Relaxed structures from a DFT study of these cases:
- the (111) surface of NiAl (Pm-3m)
- the (100) surface of NiAl (Pm-3m)
- the (210) surface of NiAl (Pm-3m)
- the (211) surface of NiAl (Pm-3m)
- the (110) surface of NiAl (Pm-3m)

They can include metastable forms and reference structures, such as a clean host or a free molecule. Learned potentials proposed many of the starting structures, and made any amorphous part.

A slab (5 Al and 6 Ni atoms), relaxed in rev-vdW-DF2 with the first atom held:
11
Lattice="2.8806 0 0 0 2.8806 0 0 0 28" pbc="T T F"
Al 1.44 1.44 13.201
Ni 0 0 6.103
Al 1.44 1.44 7.384
Ni 0 0 8.917
Al 1.44 1.44 10.318
Ni 0 0 11.763
Ni 0 0 14.64
Al 1.44 1.44 16.085
Ni 0 0 17.486
Al 1.44 1.44 19.018
Ni 0 0 20.3

A slab (6 Al and 5 Ni atoms), relaxed in rev-vdW-DF2 with the first atom held:
11
Lattice="2.8806 0 0 0 2.8806 0 0 0 28" pbc="T T F"
Ni 0 0 13.201
Al 1.439 1.439 6.039
Ni 2.88 2.879 7.395
Al 1.439 1.438 8.886
Ni 2.879 2.879 10.339
Al 1.44 1.439 11.767
Al 1.44 1.439 14.638
Ni 0 2.879 16.067
Al 1.44 1.439 17.52
Ni 2.879 2.879 19.011
Al 1.439 1.439 20.367

A slab (7 Al and 7 Ni atoms), relaxed in rev-vdW-DF2 with the first 2 atoms held:
14
Lattice="2.8806 0 0 0 4.0738 0 0 0 26" pbc="T T F"
Ni 0 0 12.111
Al 1.44 2.037 12.111
Al 1.439 4.063 5.902
Ni 2.879 2.027 6.1
Al 1.439 2.027 8.026
Ni 2.879 4.063 8.055
Ni 2.88 2.032 10.059
Al 1.44 4.069 10.078
Al 1.441 4.07 14.146
Ni 0 2.033 14.165
Al 1.442 2.029 16.199
Ni 0.001 4.066 16.17
Ni 0.002 2.028 18.126
Al 1.442 4.065 18.325

A slab (8 Al and 9 Ni atoms), relaxed in rev-vdW-DF2 with the first 3 atoms held:
17
Lattice="4.0738 0 0 -2.0369 3.528 0 0 0 27" pbc="T T F"
Al 0 0 11.821
Ni 2.037 1.176 12.652
Al 0 2.352 13.484
Ni 0 2.352 6.271
Al 0 0 6.752
Ni 2.037 1.176 7.601
Al 0 2.352 8.552
Ni 0 0 9.329
Al 2.037 1.176 10.138
Ni 0 2.352 11.011
Ni 0 0 14.294
Al 2.038 1.176 15.167
Ni 0.001 2.352 15.976
Al 0.001 0 16.753
Ni 2.039 1.177 17.704
Al 0.001 2.353 18.553
Ni 0.001 0 19.034

A slab (9 Al and 8 Ni atoms), relaxed in rev-vdW-DF2 with the first 3 atoms held:
17
Lattice="4.0738 0 0 -2.0369 3.528 0 0 0 27" pbc="T T F"
Ni 0 2.352 11.821
Al 0 0 12.652
Ni 2.037 1.176 13.484
Al 2.033 1.171 6.027
Ni -0.004 2.347 6.887
Al 2.034 3.523 7.588
Ni 2.034 1.171 8.5
Al -0.002 2.348 9.324
Ni 2.036 3.525 10.153
Al 2.036 1.174 10.984
Al 0.001 2.351 14.322
Ni -2.034 3.527 15.153
Al 2.038 1.175 15.983
Ni 0.001 2.35 16.807
Al 2.036 3.527 17.719
Ni 2.035 1.176 18.421
Al -0.002 2.352 19.281

A slab (10 Al and 11 Ni atoms), relaxed in rev-vdW-DF2 with the first 5 atoms held:
21
Lattice="2.8806 0 0 0 6.4412 0 0 0 26" pbc="T T F"
Ni 0 5.153 11.153
Al 1.44 0.644 11.797
Ni 0 2.576 12.441
Al 1.44 4.509 13.085
Ni 0 0 13.729
Ni 0 2.589 6.166
Al 1.44 4.507 6.57
Ni 0 6.391 7.311
Al 1.44 1.883 7.914
Ni 0 3.862 8.619
Al 1.44 5.794 9.198
Ni 0 1.295 9.876
Al 1.44 3.22 10.512
Al 1.44 1.933 14.371
Ni 0 3.858 15.006
Al 1.44 5.8 15.684
Ni 0 1.292 16.264
Al 1.44 3.27 16.969
Ni 0 5.204 17.571
Al 1.44 0.647 18.312
Ni 0 2.564 18.718

A slab (11 Al and 10 Ni atoms), relaxed in rev-vdW-DF2 with the first 5 atoms held:
21
Lattice="2.8806 0 0 0 6.4412 0 0 0 26" pbc="T T F"
Al 1.44 3.221 11.153
Ni 0 5.153 11.797
Al 1.44 0.644 12.441
Ni 0 2.576 13.085
Al 1.44 4.509 13.729
Al 1.44 0.786 6.047
Ni 0 2.549 6.781
Al 1.44 4.469 7.183
Ni 0 6.37 7.864
Al 1.44 1.915 8.625
Ni 0 3.892 9.229
Al 1.44 5.803 9.843
Ni 0 1.284 10.543
Ni 0 0.004 14.34
Al 1.44 1.925 15.039
Ni 0 3.835 15.653
Al 1.44 5.812 16.257
Ni 0 1.356 17.017
Al 1.44 3.257 17.699
Ni 0 5.177 18.101
Al 1.44 0.499 18.835

A slab (12 Al and 12 Ni atoms), relaxed in rev-vdW-DF2 with the first 4 atoms held:
24
Lattice="4.0738 0 0 0 4.9894 0 0 0 26" pbc="T T F"
Ni 2.037 1.663 11.88
Al 2.037 4.158 11.88
Al 0 0.832 13.056
Ni 0 3.326 13.056
Al 4.073 0.856 6.026
Ni 4.073 3.401 6.201
Al 2.036 2.498 7.053
Ni 2.036 4.975 7.164
Ni 4.073 1.678 8.368
Al 4.073 4.176 8.406
Al 2.036 0.819 9.509
Ni 2.036 3.295 9.52
Ni 0 0.011 10.725
Al 0 2.497 10.709
Al 2.036 2.49 14.227
Ni 2.036 4.976 14.211
Ni 4.073 1.689 15.417
Al 4.073 4.166 15.428
Al 2.036 0.808 16.531
Ni 2.035 3.305 16.57
Ni 4.073 0.006 17.774
Al 4.073 2.483 17.885
Ni 2.036 1.58 18.738
Al 2.036 4.125 18.912
